Relaxed structures: Pm-3n V3Sb(100) on I4/mcm CuAl2(101)

4 cells of V3Sb(100) on 4 of CuAl2(101), with [010] along [1-1-1]; the film is strained by −0.6% and −3.7% in the plane and +1.3% along its normal. The learned potential PET-MAD placed the film on the substrate, for up to three pairs of terminations. DFT then relaxed up to 6 Å on each side of the interface, with the rest of the substrate held and the rest of the film rigid, and the same atoms of each slab alone.

The strained slab of Pm-3n V3Sb(100) alone (20 Sb and 60 V atoms), relaxed in r2SCAN+rVV10:
80
Lattice="4.8661 0 0 -0.1485 18.884 0 0 0 25.6" pbc="T T F"
V 2.975 3.339 7.178
V 2.943 8.589 7.176
V 2.902 12.911 7.184
V 2.865 17.889 7.184
Sb 0.543 3.614 8.121
Sb 0.509 8.289 8.118
Sb 0.47 13.05 8.141
Sb 0.432 17.74 8.14
V 1.857 1.24 8.339
V 4.133 1.223 8.339
V 4.07 5.944 8.348
V 1.849 5.96 8.347
V 1.784 10.683 8.339
V 4.061 10.665 8.341
V 1.776 15.406 8.332
V 3.993 15.384 8.333
V 2.977 3.603 9.419
V 2.941 8.305 9.417
V 2.903 13.048 9.423
V 2.866 17.744 9.423
V 0.566 0.029 10.717
V 0.559 2.437 10.711
V 0.53 4.746 10.701
V 0.52 7.162 10.701
V 0.492 9.47 10.71
V 0.484 11.878 10.718
V 0.455 14.191 10.713
V 0.446 16.601 10.712
Sb 2.995 1.233 10.781
Sb 2.958 5.954 10.798
Sb 2.921 10.674 10.781
Sb 2.884 15.396 10.793
V 2.977 3.586 12.02
V 2.941 8.321 12.02
V 2.903 13.032 12.022
V 2.866 17.76 12.022
V 1.809 1.238 13.221
V 4.184 1.227 13.22
Sb 0.544 3.593 13.22
V 4.147 5.948 13.22
V 1.772 5.959 13.221
Sb 0.507 8.314 13.22
V 1.735 10.68 13.221
V 4.11 10.669 13.22
Sb 0.47 13.035 13.22
V 1.698 15.401 13.221
V 4.072 15.39 13.22
Sb 0.433 17.756 13.22
V 2.977 3.593 14.428
V 2.94 8.314 14.428
V 2.903 13.035 14.428
V 2.865 17.756 14.428
Sb 2.996 1.233 15.608
Sb 2.959 5.954 15.608
Sb 2.921 10.675 15.608
Sb 2.884 15.396 15.608
V 0.565 0.033 15.755
V 0.558 2.431 15.752
V 0.528 4.754 15.755
V 0.521 7.152 15.752
V 0.491 9.475 15.755
V 0.484 11.873 15.752
V 0.454 14.196 15.755
V 0.446 16.594 15.752
V 2.976 3.595 17.011
V 2.938 8.316 17.011
V 2.901 13.037 17.011
V 2.864 17.758 17.011
V 1.839 1.235 17.964
V 4.149 1.223 17.966
V 4.112 5.944 17.966
V 1.802 5.956 17.964
V 1.765 10.677 17.964
V 4.074 10.665 17.966
V 1.728 15.398 17.964
V 4.037 15.386 17.966
Sb 0.541 3.59 18.39
Sb 0.504 8.311 18.39
Sb 0.467 13.032 18.39
Sb 0.429 17.753 18.39

The interface (56 Al, 28 Cu, 20 Sb and 60 V atoms), relaxed in r2SCAN+rVV10:
164
Lattice="4.8661 0 0 -0.1485 18.884 0 0 0 38.4" pbc="T T F"
Al 2.138 3.752 6.938
Al 3.317 8.473 6.938
Al 4.497 13.194 6.938
Al 0.81 17.915 6.938
Cu 1.773 1.366 7.134
Cu 2.953 6.087 7.134
Cu 4.132 10.808 7.134
Cu 0.445 15.529 7.134
Al 4.228 1.976 7.51
Al 0.541 6.697 7.51
Al 1.721 11.418 7.51
Al 2.9 16.139 7.51
Al 4.152 4.458 8.699
Al 0.466 9.18 8.699
Al 1.645 13.9 8.699
Al 2.825 18.622 8.699
Cu 0.515 0.364 9.055
Cu 1.694 5.085 9.055
Cu 2.874 9.806 9.055
Cu 4.053 14.527 9.055
Al 1.701 2.562 9.413
Al 2.881 7.283 9.413
Al 4.06 12.004 9.413
Al 0.373 16.725 9.413
Al 4.077 1.953 10.565
Al 0.391 6.674 10.565
Al 1.57 11.395 10.565
Al 2.75 16.116 10.565
Cu 0.468 4.157 10.928
Cu 1.647 8.878 10.928
Cu 2.827 13.599 10.928
Cu 4.006 18.32 10.928
Al 1.725 0.112 11.253
Al 2.905 4.833 11.253
Al 4.084 9.554 11.253
Al 0.397 14.275 11.253
Al 1.695 2.533 12.438
Al 2.874 7.254 12.438
Al 4.054 11.975 12.438
Al 0.367 16.696 12.438
Cu 4.128 3.223 12.778
Cu 0.441 7.944 12.778
Cu 1.621 12.665 12.778
Cu 2.8 17.387 12.778
Al 4.208 0.696 13.118
Al 0.521 5.417 13.118
Al 1.701 10.138 13.118
Al 2.88 14.859 13.118
Al 0.344 14.246 14.248
Al 1.712 0.096 14.291
Al 2.891 4.802 14.341
Al 4.018 9.529 14.326
Cu 2.97 2.28 14.637
Cu 4.093 7.004 14.644
Cu 0.346 11.729 14.649
Cu 1.662 16.471 14.598
Al 0.541 2.955 14.991
Al 1.667 7.663 14.995
Al 2.776 12.415 15.003
Al 4.101 17.162 14.972
Al 0.477 5.387 16.139
Al 1.529 10.088 16.134
Al 4.269 0.677 16.21
Al 2.943 14.869 16.164
Cu 0.481 15.468 16.377
Cu 1.862 1.288 16.502
Cu 2.927 6.025 16.593
Cu 3.903 10.775 16.58
Al 3.08 3.475 16.846
Al 3.951 8.26 16.822
Al 0.089 13.016 16.839
Al 1.946 17.6 16.838
Al 2.4 12.243 18.019
Al 0.587 2.735 18.085
Al 1.456 7.499 18.051
Al 4.412 16.885 18.089
Cu 0.71 0.251 18.3
Cu 1.622 4.988 18.33
Al 1.553 14.879 18.421
Cu 2.621 9.723 18.539
Al 0.204 10.027 18.564
Al 3.148 0.317 18.92
Al 4.055 5.11 18.85
Cu 3.945 14.292 18.866
Sb 3.469 2.677 20.543
Sb 3.608 7.445 20.502
Sb 3.73 12.107 20.53
V 1.231 13.335 20.511
V 0.75 18.023 20.547
V 1.057 1.457 20.58
V 1.041 3.858 20.579
V 1.149 6.211 20.577
V 1.201 8.601 20.589
Sb 3.141 16.759 20.576
V 1.321 10.952 20.683
V 0.71 15.648 20.703
V 3.499 0.28 21.738
V 3.54 5.052 21.696
V 3.574 9.758 21.701
V 3.435 14.432 21.764
Sb 1.067 0.295 23.023
V 2.334 2.655 23.029
V 4.695 2.666 22.999
Sb 1.107 5.019 23.02
V 2.378 7.376 22.988
V 4.729 7.375 23.016
Sb 1.123 9.726 23.047
V 2.357 12.099 22.991
Sb 1.015 14.44 23.045
V 4.544 16.804 23
V 4.719 12.074 23.052
V 2.169 16.827 23.081
V 3.511 0.301 24.206
V 3.538 5.021 24.192
V 3.546 9.741 24.204
V 3.445 14.463 24.222
V 1.117 1.469 25.491
Sb 3.547 2.659 25.491
V 1.111 3.848 25.489
V 1.08 6.19 25.491
Sb 3.51 7.38 25.491
V 1.074 8.569 25.489
V 1.042 10.911 25.491
Sb 3.473 12.101 25.491
V 1.037 13.29 25.489
V 1.005 15.632 25.491
Sb 3.436 16.822 25.491
V 0.999 18.011 25.489
V 3.568 0.298 26.722
V 3.531 5.019 26.722
V 3.494 9.74 26.722
V 3.457 14.461 26.722
Sb 1.135 0.298 27.919
Sb 1.098 5.019 27.919
Sb 1.061 9.74 27.919
Sb 1.024 14.461 27.919
V 2.37 2.665 27.968
V 4.729 2.652 27.966
V 2.333 7.386 27.968
V 4.692 7.373 27.966
V 2.296 12.107 27.968
V 4.655 12.094 27.966
V 2.258 16.828 27.968
V 4.618 16.815 27.966
V 3.567 0.299 29.238
V 3.53 5.02 29.238
V 3.493 9.741 29.238
V 3.456 14.462 29.238
V 1.119 1.338 30.415
V 1.105 3.977 30.407
V 1.081 6.059 30.415
V 1.067 8.698 30.407
V 1.044 10.78 30.415
V 1.03 13.419 30.407
V 1.007 15.501 30.415
V 0.993 18.14 30.407
Sb 3.545 2.658 30.517
Sb 3.508 7.379 30.517
Sb 3.471 12.1 30.517
Sb 3.434 16.821 30.517
V 3.54 0.297 31.517
V 3.503 5.018 31.517
V 3.466 9.739 31.517
V 3.429 14.46 31.517

The strained slab of Pm-3n V3Sb(100) alone (20 Sb and 60 V atoms), relaxed in r2SCAN+rVV10:
80
Lattice="4.8661 0 0 -0.1485 18.884 0 0 0 25.6" pbc="T T F"
Sb 3.524 2.729 7.111
Sb 3.489 7.402 7.097
Sb 3.452 12.133 7.097
Sb 3.417 16.806 7.111
V 1.097 1.559 7.638
V 1.083 4.004 7.588
V 1.064 6.102 7.599
V 1.048 8.671 7.585
V 1.027 10.864 7.585
V 1.01 13.432 7.6
V 0.992 15.531 7.587
V 0.978 17.976 7.638
V 3.544 0.325 8.518
V 3.507 5.065 8.623
V 3.469 9.767 8.56
V 3.433 14.469 8.623
V 2.362 2.693 9.804
V 4.689 2.682 9.804
V 2.333 7.412 9.807
V 4.644 7.402 9.806
V 2.296 12.134 9.806
V 4.606 12.124 9.807
V 4.577 16.843 9.805
V 2.251 16.854 9.804
Sb 1.112 0.326 9.959
Sb 1.074 5.048 9.997
Sb 1.037 9.768 9.973
Sb 1 14.488 9.997
V 3.545 0.325 11.075
V 3.507 5.05 11.113
V 3.47 9.767 11.104
V 3.433 14.484 11.113
V 1.094 1.495 12.369
Sb 3.525 2.685 12.369
V 1.088 3.875 12.367
V 1.057 6.216 12.369
Sb 3.487 7.406 12.369
V 1.051 8.596 12.367
V 1.02 10.937 12.369
Sb 3.45 12.127 12.369
V 1.014 13.317 12.367
V 0.983 15.658 12.369
Sb 3.413 16.848 12.369
V 0.977 18.038 12.367
V 3.546 0.325 13.6
V 3.509 5.046 13.6
V 3.472 9.767 13.6
V 3.434 14.488 13.6
Sb 1.113 0.325 14.797
V 2.347 2.691 14.846
V 4.707 2.679 14.844
Sb 1.075 5.045 14.797
V 2.31 7.412 14.846
V 4.67 7.4 14.844
Sb 1.038 9.767 14.797
V 2.273 12.133 14.846
V 4.632 12.121 14.844
Sb 1.001 14.488 14.797
V 4.595 16.842 14.844
V 2.236 16.854 14.846
V 3.545 0.326 16.116
V 3.508 5.047 16.116
V 3.47 9.768 16.116
V 3.433 14.489 16.116
V 1.096 1.365 17.293
V 1.082 4.004 17.285
V 1.059 6.085 17.293
V 1.045 8.725 17.285
V 1.022 10.806 17.293
V 1.008 13.446 17.285
V 0.985 15.527 17.293
V 0.971 18.167 17.285
Sb 3.523 2.685 17.395
Sb 3.486 7.406 17.395
Sb 3.449 12.127 17.395
Sb 3.411 16.848 17.395
V 3.518 0.324 18.395
V 3.48 5.045 18.395
V 3.443 9.766 18.395
V 3.406 14.487 18.395
